Relaxed structures: Pd(111) on CdF2(111) (fluorite structure)

The metal film is strained to fit the substrate, and the learned potential PET-MAD placed it. DFT then relaxed the substrate's upper half and the film's two nearest planes, with the rest of the film rigid.

The substrate's slab alone (21 Cd and 42 F atoms), relaxed in r2SCAN+rVV10:
63
Lattice="-1.8966 9.8551 0 -7.5864 -6.57 0 0 0 27.7913" pbc="T T F"
F -7.589 -4.382 5.5
F -5.692 -1.097 5.5
F -1.899 -1.097 5.5
F -7.589 2.188 5.5
F -3.796 2.188 5.5
F -5.692 5.473 5.5
F -1.899 5.473 5.5
Cd -7.589 -2.193 6.283
Cd -3.795 -2.193 6.283
Cd -5.692 1.092 6.283
Cd -1.899 1.092 6.283
Cd -7.589 4.377 6.283
Cd -3.796 4.377 6.283
Cd -1.899 7.662 6.283
F -5.692 -3.287 7.06
F -7.588 -0.002 7.06
F -3.795 -0.002 7.06
F -0.002 -0.002 7.06
F -5.692 3.283 7.06
F -1.899 3.283 7.06
F -3.795 6.567 7.06
F -7.587 -2.191 8.609
F -3.794 -2.191 8.609
F -5.691 1.094 8.609
F -1.897 1.094 8.609
F -7.587 4.379 8.609
F -3.794 4.379 8.609
F -1.897 7.664 8.609
Cd -5.69 -3.285 9.387
Cd -7.586 0 9.387
Cd -3.793 0 9.387
Cd 0 0 9.387
Cd -5.69 3.285 9.387
Cd -1.897 3.285 9.387
Cd -3.793 6.57 9.387
F -7.587 -4.381 10.165
F -5.691 -1.096 10.165
F -1.897 -1.096 10.165
F -7.587 2.189 10.165
F -3.794 2.189 10.165
F -5.691 5.474 10.165
F -1.897 5.474 10.165
F -5.692 -3.287 11.714
F -7.589 -0.002 11.714
F -3.796 -0.002 11.714
F -0.002 -0.002 11.714
F -5.692 3.283 11.714
F -1.899 3.283 11.714
F -3.796 6.568 11.714
Cd -7.59 -4.383 12.49
Cd -5.693 -1.098 12.49
Cd -1.9 -1.098 12.49
Cd -7.59 2.187 12.49
Cd -3.796 2.187 12.49
Cd -5.693 5.472 12.49
Cd -1.9 5.472 12.49
F -7.59 -2.192 13.274
F -3.797 -2.192 13.274
F -5.693 1.093 13.274
F -1.9 1.093 13.274
F -7.59 4.378 13.274
F -3.797 4.378 13.274
F -1.9 7.662 13.274

The strained film alone (52 Pd atoms), relaxed in r2SCAN+rVV10:
52
Lattice="-1.8966 9.8551 0 -7.5864 -6.57 0 0 0 27.7913" pbc="T T F"
Pd -6.277 -4.636 15.611
Pd -4.672 -2.362 15.611
Pd -7.444 -2.109 15.611
Pd -3.067 -0.088 15.611
Pd -5.839 0.165 15.611
Pd -8.611 0.418 15.611
Pd -1.462 2.186 15.611
Pd -4.234 2.439 15.611
Pd -7.006 2.692 15.611
Pd -2.629 4.713 15.611
Pd -5.401 4.966 15.611
Pd -3.796 7.24 15.611
Pd -2.192 9.514 15.611
Pd -4.82 -3.963 17.855
Pd -7.592 -3.711 17.855
Pd -3.215 -1.689 17.855
Pd -5.987 -1.436 17.855
Pd -1.61 0.585 17.855
Pd -4.382 0.838 17.855
Pd -7.154 1.091 17.855
Pd -2.777 3.112 17.855
Pd -5.549 3.365 17.855
Pd -8.321 3.618 17.855
Pd -1.172 5.386 17.855
Pd -3.944 5.639 17.855
Pd -2.339 7.913 17.855
Pd -7.738 -5.31 20.062
Pd -6.133 -3.036 20.062
Pd -1.756 -1.014 20.062
Pd -4.528 -0.762 20.062
Pd -7.3 -0.509 20.062
Pd -2.923 1.513 20.062
Pd -5.695 1.765 20.062
Pd -8.467 2.018 20.062
Pd -1.318 3.787 20.062
Pd -4.09 4.04 20.062
Pd -6.862 4.292 20.062
Pd -2.485 6.314 20.062
Pd -5.257 6.566 20.062
Pd -6.279 -4.636 22.309
Pd -4.674 -2.362 22.309
Pd -7.446 -2.109 22.309
Pd -3.069 -0.088 22.309
Pd -5.841 0.165 22.309
Pd -8.613 0.418 22.309
Pd -1.464 2.186 22.309
Pd -4.236 2.439 22.309
Pd -7.008 2.692 22.309
Pd -2.631 4.713 22.309
Pd -5.403 4.966 22.309
Pd -3.798 7.24 22.309
Pd -2.194 9.515 22.309
